Relaxed structures from a DFT study of the reaction Si2H6(g) → SiH3* + SiH3* (dissociative adsorption; the two halves go to facing atoms of two dimer rows) at whichever two nearby dimer atoms give the lowest path (bare Si and bare Si) on clean Si(001)-2×1, strained by +3.0% in its plane

They can include metastable forms and reference structures, such as a clean host or a free molecule. Learned potentials proposed many of the starting structures, and made any amorphous part.

A slab (H38Si114), relaxed in r2SCAN+rVV10 with the first 64 atoms held:
152
Lattice="15.836 0 0 0 15.836 0 0 0 27.5" pbc="T T F"
H 1.98 0.826 6
H 5.939 0.826 6
H 9.898 0.826 6
H 13.857 0.826 6
H 1.98 3.134 6
H 5.939 3.134 6
H 9.898 3.134 6
H 13.857 3.134 6
H 1.98 4.785 6
H 5.939 4.785 6
H 9.898 4.785 6
H 13.857 4.785 6
H 1.98 7.093 6
H 5.939 7.093 6
H 9.898 7.093 6
H 13.857 7.093 6
H 1.98 8.743 6
H 5.939 8.743 6
H 9.898 8.743 6
H 13.857 8.743 6
H 1.98 11.052 6
H 5.939 11.052 6
H 9.898 11.052 6
H 13.857 11.052 6
H 1.98 12.703 6
H 5.939 12.703 6
H 9.898 12.703 6
H 13.857 12.703 6
H 1.98 15.011 6
H 5.939 15.011 6
H 9.898 15.011 6
H 13.857 15.011 6
Si 1.98 1.98 6.942
Si 5.939 1.98 6.942
Si 9.898 1.98 6.942
Si 13.857 1.98 6.942
Si 1.98 5.939 6.942
Si 5.939 5.939 6.942
Si 9.898 5.939 6.942
Si 13.857 5.939 6.942
Si 1.98 9.898 6.942
Si 5.939 9.898 6.942
Si 9.898 9.898 6.942
Si 13.857 9.898 6.942
Si 1.98 13.857 6.942
Si 5.939 13.857 6.942
Si 9.898 13.857 6.942
Si 13.857 13.857 6.942
Si 0 1.98 8.273
Si 3.959 1.98 8.273
Si 7.918 1.98 8.273
Si 11.877 1.98 8.273
Si 0 5.939 8.273
Si 3.959 5.939 8.273
Si 7.918 5.939 8.273
Si 11.877 5.939 8.273
Si 0 9.898 8.273
Si 3.959 9.898 8.273
Si 7.918 9.898 8.273
Si 11.877 9.898 8.273
Si 0 13.857 8.273
Si 3.959 13.857 8.273
Si 7.918 13.857 8.273
Si 11.877 13.857 8.273
Si 15.805 0.001 9.595
Si 3.979 3.958 9.594
Si 7.893 3.961 9.601
Si 11.9 3.961 9.615
Si 15.803 3.957 9.603
Si 3.983 7.92 9.599
Si 7.886 7.921 9.602
Si 11.901 7.918 9.594
Si 15.807 7.917 9.591
Si 4.002 11.878 9.582
Si 7.896 11.878 9.596
Si 11.913 11.878 9.603
Si 15.815 11.88 9.602
Si 3.986 15.834 9.601
Si 7.9 15.83 9.612
Si 11.903 15.833 9.602
Si 1.977 3.957 10.845
Si 1.971 7.942 10.842
Si 9.898 7.909 10.847
Si 2.008 11.878 10.82
Si 9.9 11.889 10.847
Si 1.973 15.812 10.842
Si 9.909 0 10.872
Si 9.886 3.959 10.872
Si 13.857 0.003 11.007
Si 5.927 3.954 10.997
Si 13.856 3.95 11.032
Si 5.93 7.924 11.015
Si 13.856 7.914 10.995
Si 5.94 11.883 10.997
Si 13.866 11.887 11.02
Si 5.937 15.828 11.017
Si 1.946 1.971 12.119
Si 9.894 1.98 12.138
Si 1.945 5.944 12.114
Si 9.881 5.954 12.141
Si 1.983 9.916 12.112
Si 9.895 9.899 12.089
Si 1.984 13.838 12.115
Si 9.909 13.842 12.144
Si 5.962 1.978 12.377
Si 13.846 1.963 12.406
Si 5.946 5.932 12.368
Si 13.867 5.945 12.382
Si 5.901 9.911 12.376
Si 13.882 9.895 12.362
Si 5.913 13.849 12.39
Si 13.866 13.869 12.392
Si 8.007 9.92 13.531
Si 11.784 9.875 13.53
Si 0.104 1.911 13.617
Si 3.868 1.942 13.571
Si 11.76 1.88 13.626
Si 8.03 2.076 13.628
Si 8.006 5.822 13.625
Si 11.779 5.949 13.578
Si 0.108 6.003 13.615
Si 3.86 5.974 13.57
Si 0.116 9.826 13.606
Si 3.833 10.039 13.64
Si 3.836 13.718 13.641
Si 8.007 13.843 13.58
Si 0.116 13.933 13.608
Si 11.79 13.975 13.626
Si 2.887 3.956 14.237
Si 8.941 0.033 14.253
Si 10.841 3.922 14.251
Si 8.757 7.885 14.328
Si 2.884 8 14.256
Si 1.014 11.88 14.309
Si 11.031 11.912 14.319
Si 2.889 15.755 14.263
Si 0.667 3.957 14.646
Si 11.085 7.918 14.72
Si 8.705 11.875 14.722
Si 0.681 7.927 14.933
Si 0.686 15.828 14.935
Si 11.152 0.008 14.987
Si 8.627 3.951 14.995
Si 3.243 11.878 15.055
Si 11.745 8.004 16.959
H 13.231 8.031 16.993
H 6.568 11.776 17.005
Si 8.055 11.793 16.964
H 11.221 9.236 17.602
H 8.573 10.557 17.604
H 11.257 6.813 17.699
H 8.555 12.981 17.699

A slab (H38Si114), relaxed in r2SCAN+rVV10 with the first 64 atoms held:
152
Lattice="15.836 0 0 0 15.836 0 0 0 27.5" pbc="T T F"
H 1.98 0.826 6
H 5.939 0.826 6
H 9.898 0.826 6
H 13.857 0.826 6
H 1.98 3.134 6
H 5.939 3.134 6
H 9.898 3.134 6
H 13.857 3.134 6
H 1.98 4.785 6
H 5.939 4.785 6
H 9.898 4.785 6
H 13.857 4.785 6
H 1.98 7.093 6
H 5.939 7.093 6
H 9.898 7.093 6
H 13.857 7.093 6
H 1.98 8.743 6
H 5.939 8.743 6
H 9.898 8.743 6
H 13.857 8.743 6
H 1.98 11.052 6
H 5.939 11.052 6
H 9.898 11.052 6
H 13.857 11.052 6
H 1.98 12.703 6
H 5.939 12.703 6
H 9.898 12.703 6
H 13.857 12.703 6
H 1.98 15.011 6
H 5.939 15.011 6
H 9.898 15.011 6
H 13.857 15.011 6
Si 1.98 1.98 6.942
Si 5.939 1.98 6.942
Si 9.898 1.98 6.942
Si 13.857 1.98 6.942
Si 1.98 5.939 6.942
Si 5.939 5.939 6.942
Si 9.898 5.939 6.942
Si 13.857 5.939 6.942
Si 1.98 9.898 6.942
Si 5.939 9.898 6.942
Si 9.898 9.898 6.942
Si 13.857 9.898 6.942
Si 1.98 13.857 6.942
Si 5.939 13.857 6.942
Si 9.898 13.857 6.942
Si 13.857 13.857 6.942
Si 0 1.98 8.273
Si 3.959 1.98 8.273
Si 7.918 1.98 8.273
Si 11.877 1.98 8.273
Si 0 5.939 8.273
Si 3.959 5.939 8.273
Si 7.918 5.939 8.273
Si 11.877 5.939 8.273
Si 0 9.898 8.273
Si 3.959 9.898 8.273
Si 7.918 9.898 8.273
Si 11.877 9.898 8.273
Si 0 13.857 8.273
Si 3.959 13.857 8.273
Si 7.918 13.857 8.273
Si 11.877 13.857 8.273
Si 15.802 -0.001 9.599
Si 3.981 3.96 9.598
Si 7.887 3.962 9.596
Si 11.904 3.961 9.609
Si 15.803 3.958 9.606
Si 3.984 7.921 9.602
Si 7.883 7.921 9.601
Si 11.908 7.92 9.592
Si 15.804 7.919 9.596
Si 4.004 11.877 9.586
Si 7.89 11.876 9.594
Si 11.915 11.877 9.6
Si 15.814 11.878 9.606
Si 3.986 15.833 9.605
Si 7.895 15.83 9.607
Si 11.908 15.832 9.598
Si 1.977 3.959 10.849
Si 9.886 3.974 10.846
Si 1.971 7.943 10.843
Si 9.9 7.926 10.828
Si 2.008 11.876 10.823
Si 9.899 11.871 10.829
Si 1.972 15.812 10.844
Si 9.909 15.82 10.851
Si 5.932 3.963 11.007
Si 13.854 3.956 11.037
Si 5.932 7.93 11.023
Si 13.854 7.921 11.007
Si 5.943 11.875 11.009
Si 13.863 11.881 11.027
Si 5.939 15.824 11.025
Si 13.853 15.832 11.017
Si 1.945 1.97 12.12
Si 9.893 1.98 12.113
Si 1.945 5.949 12.118
Si 9.878 5.959 12.122
Si 1.983 9.916 12.118
Si 9.894 9.898 12.096
Si 1.983 13.837 12.118
Si 9.91 13.834 12.128
Si 5.956 1.982 12.38
Si 13.854 1.963 12.409
Si 5.957 5.942 12.385
Si 13.862 5.953 12.396
Si 5.923 9.911 12.404
Si 13.859 9.896 12.389
Si 5.919 13.839 12.404
Si 13.854 13.859 12.408
Si 0.11 1.919 13.624
Si 3.863 1.945 13.577
Si 11.754 1.894 13.609
Si 8.038 2.07 13.612
Si 8.038 5.907 13.623
Si 0.11 5.999 13.623
Si 3.861 5.977 13.576
Si 11.764 6 13.587
Si 0.11 9.826 13.61
Si 8.036 9.903 13.569
Si 11.753 9.89 13.567
Si 3.837 10.037 13.644
Si 3.835 13.715 13.645
Si 8.021 13.792 13.592
Si 0.113 13.93 13.612
Si 11.758 13.888 13.623
Si 2.878 3.961 14.238
Si 8.907 0.001 14.323
Si 10.859 3.958 14.311
Si 2.885 8.001 14.269
Si 1.013 11.877 14.317
Si 2.89 15.755 14.269
Si 0.661 3.959 14.683
Si 8.686 7.924 14.668
Si 11.098 11.871 14.657
Si 11.079 7.946 14.778
Si 8.705 11.846 14.783
Si 8.637 3.979 14.896
Si 0.68 7.927 14.934
Si 0.686 15.828 14.932
Si 11.132 15.819 14.871
Si 3.241 11.876 15.056
H 13.392 7.947 16.911
H 6.41 11.809 16.936
Si 11.906 7.939 16.963
Si 7.897 11.838 16.975
H 11.45 6.721 17.681
H 11.438 9.145 17.694
H 8.389 10.637 17.697
H 8.341 13.06 17.693

A slab (H38Si114), relaxed in r2SCAN+rVV10 with the first 64 atoms held:
152
Lattice="15.836 0 0 0 15.836 0 0 0 27.5" pbc="T T F"
H 1.98 0.826 6
H 5.939 0.826 6
H 9.898 0.826 6
H 13.857 0.826 6
H 1.98 3.134 6
H 5.939 3.134 6
H 9.898 3.134 6
H 13.857 3.134 6
H 1.98 4.785 6
H 5.939 4.785 6
H 9.898 4.785 6
H 13.857 4.785 6
H 1.98 7.093 6
H 5.939 7.093 6
H 9.898 7.093 6
H 13.857 7.093 6
H 1.98 8.743 6
H 5.939 8.743 6
H 9.898 8.743 6
H 13.857 8.743 6
H 1.98 11.052 6
H 5.939 11.052 6
H 9.898 11.052 6
H 13.857 11.052 6
H 1.98 12.703 6
H 5.939 12.703 6
H 9.898 12.703 6
H 13.857 12.703 6
H 1.98 15.011 6
H 5.939 15.011 6
H 9.898 15.011 6
H 13.857 15.011 6
Si 1.98 1.98 6.942
Si 5.939 1.98 6.942
Si 9.898 1.98 6.942
Si 13.857 1.98 6.942
Si 1.98 5.939 6.942
Si 5.939 5.939 6.942
Si 9.898 5.939 6.942
Si 13.857 5.939 6.942
Si 1.98 9.898 6.942
Si 5.939 9.898 6.942
Si 9.898 9.898 6.942
Si 13.857 9.898 6.942
Si 1.98 13.857 6.942
Si 5.939 13.857 6.942
Si 9.898 13.857 6.942
Si 13.857 13.857 6.942
Si 0 1.98 8.273
Si 3.959 1.98 8.273
Si 7.918 1.98 8.273
Si 11.877 1.98 8.273
Si 0 5.939 8.273
Si 3.959 5.939 8.273
Si 7.918 5.939 8.273
Si 11.877 5.939 8.273
Si 0 9.898 8.273
Si 3.959 9.898 8.273
Si 7.918 9.898 8.273
Si 11.877 9.898 8.273
Si 0 13.857 8.273
Si 3.959 13.857 8.273
Si 7.918 13.857 8.273
Si 11.877 13.857 8.273
Si 4.018 0 9.595
Si 7.904 0 9.602
Si 11.937 0 9.598
Si 15.823 0 9.604
Si 3.974 3.959 9.604
Si 7.864 3.961 9.604
Si 11.89 3.958 9.604
Si 15.779 3.957 9.595
Si 4.016 7.918 9.595
Si 7.894 7.918 9.596
Si 11.933 7.918 9.595
Si 15.825 7.918 9.601
Si 3.975 11.877 9.603
Si 7.863 11.875 9.604
Si 11.891 11.878 9.603
Si 15.779 11.879 9.595
Si 2.015 0 10.822
Si 9.931 0 10.822
Si 1.946 3.958 10.822
Si 9.871 3.964 10.837
Si 2.013 7.918 10.824
Si 9.919 7.919 10.811
Si 1.946 11.878 10.822
Si 9.871 11.873 10.836
Si 5.963 0 11.032
Si 13.883 0 11.037
Si 5.913 3.962 11.039
Si 13.833 3.954 11.029
Si 5.957 7.919 11.032
Si 13.882 7.918 11.028
Si 5.913 11.874 11.039
Si 13.833 11.883 11.028
Si 1.978 1.979 12.107
Si 9.9 1.975 12.113
Si 1.978 5.938 12.107
Si 9.873 5.949 12.099
Si 1.979 9.898 12.108
Si 9.873 9.889 12.098
Si 1.978 13.856 12.106
Si 9.9 13.861 12.112
Si 5.932 1.977 12.42
Si 13.856 1.979 12.425
Si 5.94 5.944 12.424
Si 13.867 5.934 12.407
Si 5.94 9.892 12.424
Si 13.867 9.902 12.406
Si 5.932 13.859 12.42
Si 13.857 13.857 12.426
Si 3.827 1.879 13.627
Si 11.749 1.873 13.633
Si 0.129 2.079 13.627
Si 8.038 2.066 13.621
Si 0.129 5.834 13.625
Si 8.056 5.912 13.611
Si 3.83 6.039 13.623
Si 11.75 5.986 13.582
Si 3.831 9.798 13.624
Si 8.058 9.925 13.61
Si 11.749 9.851 13.58
Si 0.129 10.002 13.625
Si 0.13 13.757 13.626
Si 8.038 13.769 13.621
Si 3.826 13.958 13.627
Si 11.749 13.962 13.633
Si 1.01 0 14.336
Si 8.931 0 14.34
Si 10.848 3.941 14.323
Si 2.949 3.959 14.335
Si 1 7.918 14.334
Si 2.949 11.877 14.335
Si 10.846 11.895 14.323
Si 8.639 7.919 14.775
Si 11.056 7.919 14.798
Si 8.631 3.983 14.906
Si 8.628 11.853 14.91
Si 3.234 0 14.992
Si 11.156 0 14.996
Si 0.724 3.957 14.989
Si 3.222 7.919 14.977
Si 0.723 11.879 14.99
H 13.488 7.896 16.788
Si 12.007 7.931 16.933
H 6.35 8.041 16.934
Si 7.833 7.933 16.972
H 8.215 6.679 17.671
H 11.572 6.741 17.708
H 8.388 9.093 17.717
H 11.624 9.165 17.667

A slab (H38Si114), relaxed in r2SCAN+rVV10 with the first 64 atoms held:
152
Lattice="15.836 0 0 0 15.836 0 0 0 27.5" pbc="T T F"
H 1.98 0.826 6
H 5.939 0.826 6
H 9.898 0.826 6
H 13.857 0.826 6
H 1.98 3.134 6
H 5.939 3.134 6
H 9.898 3.134 6
H 13.857 3.134 6
H 1.98 4.785 6
H 5.939 4.785 6
H 9.898 4.785 6
H 13.857 4.785 6
H 1.98 7.093 6
H 5.939 7.093 6
H 9.898 7.093 6
H 13.857 7.093 6
H 1.98 8.743 6
H 5.939 8.743 6
H 9.898 8.743 6
H 13.857 8.743 6
H 1.98 11.052 6
H 5.939 11.052 6
H 9.898 11.052 6
H 13.857 11.052 6
H 1.98 12.703 6
H 5.939 12.703 6
H 9.898 12.703 6
H 13.857 12.703 6
H 1.98 15.011 6
H 5.939 15.011 6
H 9.898 15.011 6
H 13.857 15.011 6
Si 1.98 1.98 6.942
Si 5.939 1.98 6.942
Si 9.898 1.98 6.942
Si 13.857 1.98 6.942
Si 1.98 5.939 6.942
Si 5.939 5.939 6.942
Si 9.898 5.939 6.942
Si 13.857 5.939 6.942
Si 1.98 9.898 6.942
Si 5.939 9.898 6.942
Si 9.898 9.898 6.942
Si 13.857 9.898 6.942
Si 1.98 13.857 6.942
Si 5.939 13.857 6.942
Si 9.898 13.857 6.942
Si 13.857 13.857 6.942
Si 0 1.98 8.273
Si 3.959 1.98 8.273
Si 7.918 1.98 8.273
Si 11.877 1.98 8.273
Si 0 5.939 8.273
Si 3.959 5.939 8.273
Si 7.918 5.939 8.273
Si 11.877 5.939 8.273
Si 0 9.898 8.273
Si 3.959 9.898 8.273
Si 7.918 9.898 8.273
Si 11.877 9.898 8.273
Si 0 13.857 8.273
Si 3.959 13.857 8.273
Si 7.918 13.857 8.273
Si 11.877 13.857 8.273
Si 4.019 0 9.596
Si 7.905 0 9.601
Si 11.936 0 9.598
Si 15.821 0 9.604
Si 3.976 3.959 9.604
Si 7.864 3.96 9.603
Si 11.89 3.958 9.604
Si 15.779 3.957 9.595
Si 4.017 7.918 9.596
Si 7.895 7.918 9.596
Si 11.932 7.918 9.595
Si 15.823 7.918 9.602
Si 3.976 11.877 9.603
Si 7.865 11.875 9.604
Si 11.89 11.878 9.603
Si 15.778 11.879 9.595
Si 2.014 0 10.822
Si 9.931 0.001 10.822
Si 1.947 3.959 10.821
Si 9.871 3.962 10.837
Si 2.013 7.918 10.823
Si 9.919 7.917 10.812
Si 1.947 11.878 10.821
Si 9.872 11.872 10.838
Si 5.964 0 11.032
Si 13.882 0 11.037
Si 5.915 3.962 11.039
Si 13.833 3.953 11.028
Si 5.958 7.919 11.032
Si 13.88 7.919 11.028
Si 5.915 11.874 11.039
Si 13.832 11.883 11.028
Si 1.978 1.98 12.107
Si 9.899 1.975 12.115
Si 1.978 5.938 12.107
Si 9.873 5.947 12.098
Si 1.979 9.899 12.107
Si 9.874 9.887 12.1
Si 1.978 13.857 12.105
Si 9.901 13.861 12.112
Si 5.933 1.977 12.419
Si 13.855 1.979 12.425
Si 5.942 5.944 12.424
Si 13.865 5.934 12.406
Si 5.943 9.893 12.424
Si 13.865 9.902 12.406
Si 5.935 13.859 12.419
Si 13.854 13.857 12.425
Si 3.828 1.881 13.625
Si 11.749 1.873 13.634
Si 0.127 2.078 13.625
Si 8.037 2.065 13.623
Si 0.127 5.836 13.624
Si 8.058 5.914 13.611
Si 3.831 6.037 13.622
Si 11.749 5.984 13.581
Si 3.832 9.8 13.622
Si 8.058 9.927 13.613
Si 11.749 9.851 13.584
Si 0.127 10 13.623
Si 0.128 13.759 13.624
Si 8.04 13.77 13.621
Si 3.829 13.956 13.624
Si 11.748 13.963 13.633
Si 1.008 0 14.334
Si 8.931 0.001 14.342
Si 10.851 3.941 14.327
Si 2.948 3.96 14.335
Si 1 7.918 14.331
Si 2.949 11.877 14.333
Si 10.846 11.895 14.325
Si 8.64 7.919 14.778
Si 11.056 7.917 14.798
Si 8.632 3.984 14.903
Si 8.629 11.855 14.914
Si 3.233 0 14.984
Si 11.157 0 14.997
Si 0.722 3.958 14.986
Si 3.223 7.919 14.972
Si 0.723 11.879 14.983
H 13.486 7.921 16.787
Si 12.005 7.899 16.934
H 6.372 7.816 16.964
Si 7.856 7.903 16.982
H 8.405 6.732 17.713
H 11.611 6.669 17.666
H 8.263 9.148 17.683
H 11.579 9.093 17.708

A slab (H38Si114), relaxed in r2SCAN+rVV10 with the first 64 atoms held:
152
Lattice="15.836 0 0 0 15.836 0 0 0 27.5" pbc="T T F"
H 1.98 0.826 6
H 5.939 0.826 6
H 9.898 0.826 6
H 13.857 0.826 6
H 1.98 3.134 6
H 5.939 3.134 6
H 9.898 3.134 6
H 13.857 3.134 6
H 1.98 4.785 6
H 5.939 4.785 6
H 9.898 4.785 6
H 13.857 4.785 6
H 1.98 7.093 6
H 5.939 7.093 6
H 9.898 7.093 6
H 13.857 7.093 6
H 1.98 8.743 6
H 5.939 8.743 6
H 9.898 8.743 6
H 13.857 8.743 6
H 1.98 11.052 6
H 5.939 11.052 6
H 9.898 11.052 6
H 13.857 11.052 6
H 1.98 12.703 6
H 5.939 12.703 6
H 9.898 12.703 6
H 13.857 12.703 6
H 1.98 15.011 6
H 5.939 15.011 6
H 9.898 15.011 6
H 13.857 15.011 6
Si 1.98 1.98 6.942
Si 5.939 1.98 6.942
Si 9.898 1.98 6.942
Si 13.857 1.98 6.942
Si 1.98 5.939 6.942
Si 5.939 5.939 6.942
Si 9.898 5.939 6.942
Si 13.857 5.939 6.942
Si 1.98 9.898 6.942
Si 5.939 9.898 6.942
Si 9.898 9.898 6.942
Si 13.857 9.898 6.942
Si 1.98 13.857 6.942
Si 5.939 13.857 6.942
Si 9.898 13.857 6.942
Si 13.857 13.857 6.942
Si 0 1.98 8.273
Si 3.959 1.98 8.273
Si 7.918 1.98 8.273
Si 11.877 1.98 8.273
Si 0 5.939 8.273
Si 3.959 5.939 8.273
Si 7.918 5.939 8.273
Si 11.877 5.939 8.273
Si 0 9.898 8.273
Si 3.959 9.898 8.273
Si 7.918 9.898 8.273
Si 11.877 9.898 8.273
Si 0 13.857 8.273
Si 3.959 13.857 8.273
Si 7.918 13.857 8.273
Si 11.877 13.857 8.273
Si 4.015 0.002 9.59
Si 15.821 0.001 9.6
Si 3.974 3.958 9.6
Si 7.875 3.961 9.612
Si 11.884 3.961 9.609
Si 15.78 3.957 9.59
Si 4.01 7.915 9.588
Si 7.896 7.917 9.599
Si 11.918 7.917 9.603
Si 15.822 7.917 9.596
Si 3.973 11.878 9.596
Si 7.877 11.878 9.603
Si 11.898 11.878 9.599
Si 15.785 11.88 9.588
Si 7.911 15.834 9.609
Si 11.92 15.834 9.612
Si 2.012 0.002 10.818
Si 1.947 3.957 10.819
Si 2.009 7.916 10.819
Si 9.908 7.907 10.845
Si 1.95 11.879 10.819
Si 9.887 11.887 10.845
Si 9.921 0 10.873
Si 9.874 3.959 10.872
Si 5.958 0.009 11.016
Si 13.884 0.006 11.029
Si 5.911 3.954 11.029
Si 13.837 3.95 11.016
Si 5.95 7.907 11.014
Si 13.882 7.912 11.017
Si 5.913 11.883 11.017
Si 13.845 11.888 11.014
Si 1.98 1.979 12.106
Si 9.897 1.98 12.142
Si 1.977 5.936 12.101
Si 9.882 5.955 12.145
Si 1.979 9.898 12.098
Si 9.897 9.897 12.088
Si 9.913 13.84 12.145
Si 1.982 13.859 12.101
Si 5.936 1.975 12.414
Si 13.859 1.984 12.414
Si 5.919 5.935 12.405
Si 13.878 5.924 12.389
Si 5.904 9.89 12.374
Si 13.891 9.906 12.374
Si 5.917 13.871 12.389
Si 13.876 13.86 12.405
Si 8.009 9.914 13.533
Si 11.786 9.881 13.532
Si 3.833 1.881 13.62
Si 11.767 1.885 13.631
Si 0.126 2.078 13.62
Si 8.028 2.075 13.632
Si 0.13 5.834 13.618
Si 8.002 5.827 13.631
Si 11.786 5.944 13.582
Si 3.824 6.033 13.617
Si 3.826 9.797 13.615
Si 0.133 9.998 13.615
Si 0.135 13.762 13.618
Si 8.01 13.851 13.582
Si 3.829 13.961 13.619
Si 11.793 13.967 13.63
Si 1.01 0.004 14.33
Si 8.952 0.038 14.266
Si 10.842 3.922 14.267
Si 2.95 3.955 14.329
Si 1.003 7.916 14.323
Si 8.766 7.884 14.345
Si 2.956 11.88 14.322
Si 11.029 11.911 14.346
Si 11.099 7.919 14.722
Si 8.697 11.876 14.722
Si 3.236 0.003 14.982
Si 11.167 0.007 14.99
Si 0.723 3.956 14.981
Si 8.628 3.953 14.992
Si 3.229 7.916 14.973
Si 0.729 11.879 14.974
Si 11.774 8.012 16.956
H 13.262 8.011 16.978
H 6.533 11.792 16.977
Si 8.021 11.786 16.956
H 11.283 9.262 17.59
H 8.507 10.534 17.59
H 11.273 6.836 17.712
H 8.525 12.959 17.712

A slab (H38Si114), relaxed in r2SCAN+rVV10 with the first 64 atoms held:
152
Lattice="15.836 0 0 0 15.836 0 0 0 27.5" pbc="T T F"
H 1.98 0.826 6
H 5.939 0.826 6
H 9.898 0.826 6
H 13.857 0.826 6
H 1.98 3.134 6
H 5.939 3.134 6
H 9.898 3.134 6
H 13.857 3.134 6
H 1.98 4.785 6
H 5.939 4.785 6
H 9.898 4.785 6
H 13.857 4.785 6
H 1.98 7.093 6
H 5.939 7.093 6
H 9.898 7.093 6
H 13.857 7.093 6
H 1.98 8.743 6
H 5.939 8.743 6
H 9.898 8.743 6
H 13.857 8.743 6
H 1.98 11.052 6
H 5.939 11.052 6
H 9.898 11.052 6
H 13.857 11.052 6
H 1.98 12.703 6
H 5.939 12.703 6
H 9.898 12.703 6
H 13.857 12.703 6
H 1.98 15.011 6
H 5.939 15.011 6
H 9.898 15.011 6
H 13.857 15.011 6
Si 1.98 1.98 6.942
Si 5.939 1.98 6.942
Si 9.898 1.98 6.942
Si 13.857 1.98 6.942
Si 1.98 5.939 6.942
Si 5.939 5.939 6.942
Si 9.898 5.939 6.942
Si 13.857 5.939 6.942
Si 1.98 9.898 6.942
Si 5.939 9.898 6.942
Si 9.898 9.898 6.942
Si 13.857 9.898 6.942
Si 1.98 13.857 6.942
Si 5.939 13.857 6.942
Si 9.898 13.857 6.942
Si 13.857 13.857 6.942
Si 0 1.98 8.273
Si 3.959 1.98 8.273
Si 7.918 1.98 8.273
Si 11.877 1.98 8.273
Si 0 5.939 8.273
Si 3.959 5.939 8.273
Si 7.918 5.939 8.273
Si 11.877 5.939 8.273
Si 0 9.898 8.273
Si 3.959 9.898 8.273
Si 7.918 9.898 8.273
Si 11.877 9.898 8.273
Si 0 13.857 8.273
Si 3.959 13.857 8.273
Si 7.918 13.857 8.273
Si 11.877 13.857 8.273
Si 4.014 0.001 9.592
Si 15.818 0 9.604
Si 3.977 3.959 9.603
Si 7.871 3.962 9.608
Si 11.889 3.961 9.604
Si 15.78 3.958 9.592
Si 4.012 7.916 9.591
Si 7.895 7.918 9.597
Si 11.923 7.919 9.603
Si 15.82 7.918 9.6
Si 3.975 11.877 9.6
Si 7.872 11.876 9.602
Si 11.9 11.877 9.597
Si 15.783 11.879 9.591
Si 7.906 15.834 9.604
Si 11.924 15.833 9.607
Si 2.011 0.001 10.82
Si 1.948 3.958 10.82
Si 2.01 7.918 10.821
Si 9.909 7.923 10.831
Si 1.949 11.878 10.82
Si 9.886 11.872 10.831
Si 9.876 3.972 10.851
Si 9.919 15.823 10.851
Si 5.959 0.003 11.022
Si 5.917 3.961 11.038
Si 13.836 3.956 11.022
Si 5.951 7.914 11.02
Si 13.879 7.92 11.028
Si 5.916 11.875 11.028
Si 13.844 11.882 11.02
Si 13.878 15.834 11.038
Si 1.979 1.98 12.106
Si 9.898 1.98 12.119
Si 1.978 5.938 12.104
Si 9.882 5.958 12.128
Si 1.98 9.898 12.105
Si 9.898 9.898 12.097
Si 9.914 13.837 12.128
Si 1.981 13.857 12.104
Si 5.932 1.976 12.415
Si 13.863 1.983 12.416
Si 5.932 5.946 12.42
Si 13.872 5.933 12.402
Si 5.926 9.888 12.4
Si 13.869 9.907 12.4
Si 13.863 13.85 12.42
Si 5.923 13.862 12.402
Si 3.829 1.88 13.624
Si 11.759 1.896 13.616
Si 0.13 2.079 13.624
Si 8.035 2.061 13.615
Si 0.13 5.836 13.623
Si 8.035 5.909 13.626
Si 3.827 6.038 13.621
Si 11.771 5.993 13.592
Si 3.83 9.796 13.62
Si 8.038 9.898 13.568
Si 11.758 9.897 13.568
Si 0.129 9.999 13.62
Si 0.132 13.757 13.621
Si 8.024 13.802 13.592
Si 11.76 13.887 13.626
Si 3.829 13.959 13.623
Si 1.011 0.001 14.331
Si 8.927 0.003 14.327
Si 2.949 3.958 14.332
Si 10.872 3.955 14.328
Si 1.002 7.918 14.33
Si 2.957 11.877 14.331
Si 8.704 7.922 14.662
Si 11.091 11.874 14.66
Si 11.098 7.947 14.777
Si 8.698 11.849 14.777
Si 8.647 3.976 14.88
Si 11.151 15.819 14.886
Si 3.235 0.001 14.986
Si 0.724 3.958 14.986
Si 3.227 7.918 14.977
Si 0.732 11.877 14.977
H 13.422 7.969 16.895
H 6.37 11.83 16.89
Si 11.936 7.948 16.958
Si 7.857 11.848 16.957
H 11.501 6.727 17.684
H 11.469 9.152 17.693
H 8.32 10.643 17.691
H 8.292 13.068 17.683
